Relaxed structures from a DFT study of H2S adsorbed on α-cristobalite SiO2(101) with 4.9 NH2 per nm²

They can include metastable forms and reference structures, such as a clean host or a free molecule. Learned potentials proposed many of the starting structures, and made any amorphous part.

A slab (H26N8O56SSi32), relaxed in r2SCAN+rVV10 with the first 40 atoms held:
123
Lattice="12.8567 0 0 -2.0524 12.6918 0 0 0 26" pbc="T T F"
H 7.08 2.814 5
H 3.353 5.987 5
H -0.375 9.16 5
H 8.755 12.333 5
H 1.73 0.184 5.474
H 10.859 3.357 5.474
H 7.132 6.53 5.474
H 3.405 9.703 5.474
O 5.86 1.102 6.332
O 2.133 4.275 6.332
O 11.262 7.448 6.332
O 7.535 10.621 6.332
Si 6.589 2.542 6.355
Si 2.862 5.715 6.355
Si -0.866 8.888 6.355
Si 8.264 12.061 6.355
Si 2.254 0.294 6.843
O 9.267 0.518 6.773
Si 11.383 3.467 6.843
O 5.539 3.691 6.773
Si 7.656 6.64 6.843
O 1.812 6.864 6.773
Si 3.929 9.813 6.843
O 10.941 10.037 6.773
O 0 2.816 6.898
O 9.129 5.989 6.898
O 5.402 9.162 6.898
O 1.675 12.335 6.898
Si 5.232 0.017 7.345
O 2.383 1.84 7.29
Si 1.505 3.19 7.345
O 11.512 5.013 7.29
Si 10.634 6.363 7.345
O 7.785 8.186 7.29
Si 6.907 9.536 7.345
O 4.058 11.358 7.29
O 7.806 2.577 7.414
O 4.078 5.75 7.414
O 0.351 8.923 7.414
O 9.48 12.096 7.414
Si 9.104 1.719 7.848
Si 5.376 4.892 7.848
Si 1.647 8.065 7.85
O 10.408 2.673 7.865
O 6.68 5.847 7.866
O 2.954 9.017 7.866
Si 10.779 11.238 7.852
O -0.773 12.191 7.865
O 5.274 0.649 8.825
O 1.549 3.826 8.825
O 10.667 6.993 8.827
O 6.924 10.169 8.831
O 8.902 1.142 9.341
O 5.179 4.317 9.345
O 1.428 7.501 9.348
O 10.584 10.67 9.353
Si 4.674 0.42 10.3
O 0.183 2.163 10.322
Si 0.95 3.586 10.3
O 9.286 5.345 10.338
Si 10.072 6.758 10.303
O 5.568 8.506 10.34
Si 6.344 9.927 10.313
O 1.871 11.68 10.343
O 3.643 1.613 10.635
O -0.078 4.781 10.643
O 9.054 7.963 10.649
O 5.316 11.11 10.705
Si 9.49 1.315 10.839
Si 5.753 4.474 10.847
Si 2.01 7.653 10.848
O 10.962 0.666 10.945
O 3.485 7.001 10.928
Si -1.699 10.837 10.857
O 7.225 3.831 10.979
O -0.222 10.195 10.972
O 9.601 2.868 11.273
O 5.858 6.027 11.295
O 2.136 9.201 11.308
O -1.588 12.387 11.303
O 5.878 0.469 11.381
Si 12.473 1.075 11.38
O 2.145 3.609 11.388
Si 8.748 4.239 11.392
O 11.274 6.778 11.382
Si 4.997 7.394 11.366
O 7.548 9.951 11.39
Si 1.297 10.588 11.392
O 8.504 0.525 11.848
Si 3.443 2.731 11.802
Si -0.28 5.906 11.8
Si 8.861 9.09 11.802
Si 5.126 12.293 11.805
O 4.765 3.679 11.858
O 1.031 6.863 11.868
O 10.169 10.045 11.868
N -0.196 1.737 12.94
N 8.958 4.867 12.962
N 5.162 8.021 12.954
N 1.509 11.24 12.957
H -0.387 2.728 13.062
H 8.751 5.85 13.112
H 4.742 8.931 13.104
H 1.314 12.231 13.079
N 3.205 1.999 13.314
N -0.532 5.169 13.313
N 8.609 8.366 13.323
H 6.279 2.735 13.365
N 4.821 11.758 13.395
H 2.249 1.927 13.638
H 11.354 5.062 13.589
H 7.645 8.268 13.615
H 3.88 11.426 13.579
H 12.298 1.218 13.726
H 8.61 4.308 13.731
H 4.895 7.405 13.71
H 1.131 10.722 13.738
H 5.523 11.245 13.905
H 3.872 2.134 14.06
H 0.057 5.411 14.092
H 9.217 8.59 14.093
H 6.83 1.111 14.28
S 6.63 2.41 14.622

A slab (H26N8O56SSi32), relaxed in r2SCAN+rVV10 with the first 40 atoms held:
123
Lattice="12.8567 0 0 -2.0524 12.6918 0 0 0 26" pbc="T T F"
H 7.08 2.814 5
H 3.353 5.987 5
H -0.375 9.16 5
H 8.755 12.333 5
H 1.73 0.184 5.474
H 10.859 3.357 5.474
H 7.132 6.53 5.474
H 3.405 9.703 5.474
O 5.86 1.102 6.332
O 2.133 4.275 6.332
O 11.262 7.448 6.332
O 7.535 10.621 6.332
Si 6.589 2.542 6.355
Si 2.862 5.715 6.355
Si -0.866 8.888 6.355
Si 8.264 12.061 6.355
Si 2.254 0.294 6.843
O 9.267 0.518 6.773
Si 11.383 3.467 6.843
O 5.539 3.691 6.773
Si 7.656 6.64 6.843
O 1.812 6.864 6.773
Si 3.929 9.813 6.843
O 10.941 10.037 6.773
O 0 2.816 6.898
O 9.129 5.989 6.898
O 5.402 9.162 6.898
O 1.675 12.335 6.898
Si 5.232 0.017 7.345
O 2.383 1.84 7.29
Si 1.505 3.19 7.345
O 11.512 5.013 7.29
Si 10.634 6.363 7.345
O 7.785 8.186 7.29
Si 6.907 9.536 7.345
O 4.058 11.358 7.29
O 7.806 2.577 7.414
O 4.078 5.75 7.414
O 0.351 8.923 7.414
O 9.48 12.096 7.414
Si 9.104 1.719 7.848
Si 5.374 4.892 7.85
Si 10.779 11.239 7.848
O 10.407 2.675 7.866
O 6.681 5.844 7.866
Si 1.649 8.065 7.852
O 2.954 9.018 7.865
O -0.774 12.192 7.865
O 5.275 0.652 8.825
O 1.538 3.821 8.826
O 10.651 6.995 8.832
O 6.949 10.168 8.826
O 8.907 1.144 9.346
O 5.156 4.329 9.348
O 10.575 10.663 9.341
O 1.453 7.498 9.352
Si 4.674 0.415 10.3
O 0.151 2.178 10.336
Si 0.94 3.589 10.302
O 9.288 5.339 10.343
Si 10.068 6.757 10.314
O 5.592 8.511 10.342
Si 6.346 9.941 10.299
O 1.851 11.685 10.322
O 3.649 1.613 10.642
O -0.076 4.796 10.644
O 5.316 11.136 10.63
O 9.044 7.945 10.703
Si 9.478 1.304 10.849
Si 5.735 4.483 10.85
Si -1.694 10.839 10.839
O 7.209 3.831 10.934
Si 2.026 7.667 10.857
O -0.225 10.187 10.948
O 10.949 0.661 10.984
O 3.501 7.023 10.975
O 9.582 2.857 11.296
O 5.861 6.032 11.307
O 2.136 9.217 11.301
O -1.581 12.392 11.269
O 5.868 0.436 11.389
Si 12.473 1.071 11.392
O 2.141 3.607 11.382
Si 8.721 4.225 11.369
O 11.271 6.779 11.393
Si 5.021 7.418 11.392
O 7.547 9.989 11.383
Si 1.288 10.597 11.38
Si 3.444 2.736 11.799
Si -0.272 5.919 11.801
Si 8.85 9.126 11.806
O 10.173 10.054 11.849
Si 5.115 12.25 11.8
O 8.488 0.509 11.858
O 4.753 3.695 11.869
O 1.035 6.877 11.869
N 1.475 11.259 12.94
N -0.17 1.7 12.961
N 8.89 4.851 12.956
N 5.231 8.072 12.957
H -0.374 2.683 13.111
H 8.476 5.764 13.106
H 5.037 9.064 13.075
H 1.285 12.25 13.062
N 3.19 1.998 13.311
N -0.522 5.19 13.32
N 4.878 11.512 13.309
N 8.546 8.588 13.394
H 7.944 12.253 13.363
H 2.219 1.89 13.584
H 11.371 5.094 13.614
H 7.604 8.261 13.582
H 3.922 11.446 13.637
H 12.342 1.142 13.732
H 8.621 4.238 13.713
H 4.851 7.557 13.738
H 1.11 10.741 13.726
H 9.248 8.084 13.913
H 3.775 2.245 14.092
H 0.09 5.407 14.089
H 5.547 11.64 14.054
H 8.502 10.636 14.286
S 8.305 11.937 14.62

A slab (H26N8O56SSi32), relaxed in r2SCAN+rVV10 with the first 40 atoms held:
123
Lattice="12.8567 0 0 -2.0524 12.6918 0 0 0 26" pbc="T T F"
H 7.08 2.814 5
H 3.353 5.987 5
H -0.375 9.16 5
H 8.755 12.333 5
H 1.73 0.184 5.474
H 10.859 3.357 5.474
H 7.132 6.53 5.474
H 3.405 9.703 5.474
O 5.86 1.102 6.332
O 2.133 4.275 6.332
O 11.262 7.448 6.332
O 7.535 10.621 6.332
Si 6.589 2.542 6.355
Si 2.862 5.715 6.355
Si -0.866 8.888 6.355
Si 8.264 12.061 6.355
Si 2.254 0.294 6.843
O 9.267 0.518 6.773
Si 11.383 3.467 6.843
O 5.539 3.691 6.773
Si 7.656 6.64 6.843
O 1.812 6.864 6.773
Si 3.929 9.813 6.843
O 10.941 10.037 6.773
O 0 2.816 6.898
O 9.129 5.989 6.898
O 5.402 9.162 6.898
O 1.675 12.335 6.898
Si 5.232 0.017 7.345
O 2.383 1.84 7.29
Si 1.505 3.19 7.345
O 11.512 5.013 7.29
Si 10.634 6.363 7.345
O 7.785 8.186 7.29
Si 6.907 9.536 7.345
O 4.058 11.358 7.29
O 7.806 2.577 7.414
O 4.078 5.75 7.414
O 0.351 8.923 7.414
O 9.48 12.096 7.414
Si 9.104 1.72 7.849
O 10.408 2.673 7.866
Si 5.375 4.892 7.851
O 6.681 5.845 7.865
Si 1.648 8.065 7.851
O 2.954 9.018 7.865
Si 10.778 11.238 7.852
O -0.773 12.19 7.865
O 5.268 0.645 8.829
O 1.539 3.832 8.822
O 10.676 6.997 8.824
O 6.948 10.168 8.826
O 8.901 1.152 9.35
O 5.168 4.327 9.351
O 1.437 7.504 9.352
O 10.57 10.68 9.356
Si 4.658 0.423 10.302
O 0.156 2.176 10.311
Si 0.932 3.597 10.292
O 9.272 5.362 10.326
Si 10.066 6.771 10.294
O 5.543 8.537 10.329
Si 6.334 9.947 10.296
O 1.82 11.7 10.337
O 3.645 1.632 10.637
O -0.093 4.796 10.638
O 9.054 7.987 10.62
O 5.333 11.167 10.627
Si 9.465 1.338 10.852
Si 5.728 4.503 10.859
Si 2 7.675 10.859
Si -1.726 10.857 10.864
O 10.935 0.693 11.001
O 7.202 3.86 10.983
O 3.474 7.032 10.976
O -0.258 10.205 10.992
O 9.567 2.889 11.29
O 5.84 6.059 11.292
O 2.106 9.226 11.304
O -1.62 12.406 11.312
O 5.852 0.44 11.395
Si 12.46 1.107 11.396
O 2.126 3.617 11.38
Si 8.721 4.269 11.386
O 11.256 6.788 11.386
Si 4.993 7.437 11.383
O 7.525 9.959 11.391
Si 1.265 10.609 11.397
Si 3.434 2.753 11.796
Si -0.292 5.92 11.796
Si 8.835 9.09 11.788
Si 5.109 12.272 11.799
O 8.474 0.544 11.87
O 4.735 3.719 11.871
O 1.011 6.882 11.869
O 10.127 10.074 11.879
N -0.173 1.784 12.943
N 8.938 4.924 12.947
N 5.204 8.092 12.946
H -0.326 2.784 13.049
N 1.474 11.268 12.957
H 8.744 5.914 13.074
H 4.973 9.074 13.072
H 1.28 12.259 13.083
N 3.18 2.008 13.307
N -0.539 5.18 13.31
N 8.587 8.335 13.295
N 4.859 11.542 13.308
H 7.743 12.649 13.532
H 2.207 1.911 13.578
H 11.347 5.07 13.583
H 7.619 8.282 13.591
H 3.909 11.483 13.649
H 12.27 1.288 13.724
H 8.586 4.4 13.735
H 4.865 7.556 13.732
H 1.122 10.745 13.746
H 9.14 11.334 13.685
H 5.557 11.54 14.033
H 3.761 2.268 14.088
H 0.04 5.445 14.09
H 9.196 8.555 14.067
S 8.443 12.101 14.544

A slab (H26N8O56SSi32), relaxed in r2SCAN+rVV10 with the first 40 atoms held:
123
Lattice="12.8567 0 0 -2.0524 12.6918 0 0 0 26" pbc="T T F"
H 7.08 2.814 5
H 3.353 5.987 5
H -0.375 9.16 5
H 8.755 12.333 5
H 1.73 0.184 5.474
H 10.859 3.357 5.474
H 7.132 6.53 5.474
H 3.405 9.703 5.474
O 5.86 1.102 6.332
O 2.133 4.275 6.332
O 11.262 7.448 6.332
O 7.535 10.621 6.332
Si 6.589 2.542 6.355
Si 2.862 5.715 6.355
Si -0.866 8.888 6.355
Si 8.264 12.061 6.355
Si 2.254 0.294 6.843
O 9.267 0.518 6.773
Si 11.383 3.467 6.843
O 5.539 3.691 6.773
Si 7.656 6.64 6.843
O 1.812 6.864 6.773
Si 3.929 9.813 6.843
O 10.941 10.037 6.773
O 0 2.816 6.898
O 9.129 5.989 6.898
O 5.402 9.162 6.898
O 1.675 12.335 6.898
Si 5.232 0.017 7.345
O 2.383 1.84 7.29
Si 1.505 3.19 7.345
O 11.512 5.013 7.29
Si 10.634 6.363 7.345
O 7.785 8.186 7.29
Si 6.907 9.536 7.345
O 4.058 11.358 7.29
O 7.806 2.577 7.414
O 4.078 5.75 7.414
O 0.351 8.923 7.414
O 9.48 12.096 7.414
Si 1.649 8.066 7.85
Si 9.103 1.719 7.852
O 10.409 2.672 7.866
Si 5.376 4.892 7.851
O 6.681 5.845 7.865
O 2.954 9.019 7.865
Si 10.777 11.238 7.851
O -0.774 12.191 7.865
O 5.267 0.652 8.825
O 1.546 3.823 8.826
O 10.669 6.995 8.827
O 6.937 10.172 8.824
O 8.895 1.156 9.352
O 5.167 4.327 9.351
O 1.45 7.501 9.351
O 10.571 10.675 9.352
Si 4.661 0.422 10.296
O 0.155 2.187 10.335
Si 0.935 3.604 10.297
O 9.272 5.353 10.327
Si 10.055 6.768 10.297
O 5.542 8.527 10.324
Si 6.327 9.942 10.296
O 1.826 11.698 10.328
O 3.638 1.625 10.633
O -0.075 4.816 10.626
O 9.039 7.976 10.632
O 5.309 11.147 10.637
Si 9.458 1.33 10.859
Si 5.732 4.503 10.857
Si 2.004 7.677 10.859
Si -1.727 10.848 10.86
O 10.933 0.689 10.978
O 7.201 3.852 10.982
O 3.474 7.028 11.011
O -0.253 10.203 10.985
O 9.565 2.883 11.302
O 5.838 6.055 11.295
O 2.11 9.228 11.303
O -1.614 12.401 11.299
O 5.854 0.446 11.385
Si 12.452 1.091 11.388
O 2.133 3.627 11.387
Si 8.72 4.263 11.39
O 11.245 6.784 11.392
Si 5.002 7.44 11.398
O 7.524 9.961 11.381
Si 1.267 10.61 11.388
Si 3.437 2.745 11.79
Si -0.301 5.923 11.797
Si 8.832 9.096 11.793
Si 5.11 12.271 11.794
O 8.467 0.539 11.869
O 4.733 3.717 11.869
O 1.005 6.891 11.867
O 10.135 10.061 11.869
N 8.924 4.927 12.949
N 1.479 11.271 12.949
N -0.193 1.749 12.95
N 5.236 8.098 12.952
H -0.416 2.733 13.072
H 8.738 5.919 13.068
H 5.059 9.091 13.08
H 1.293 12.263 13.07
H 2.878 5.338 13.201
N 3.184 2.013 13.307
N -0.554 5.184 13.303
N 8.581 8.348 13.303
N 4.862 11.528 13.309
H 2.213 1.938 13.593
H 11.35 5.122 13.635
H 7.608 8.245 13.57
H 3.89 11.425 13.58
H 12.316 1.219 13.736
H 8.557 4.412 13.736
H 4.865 7.57 13.732
H 1.11 10.756 13.735
H 0.133 5.238 14.039
H 3.782 2.258 14.08
H 9.157 8.612 14.085
H 5.438 11.802 14.088
H 2.235 6.844 14.205
S 2.898 5.711 14.493
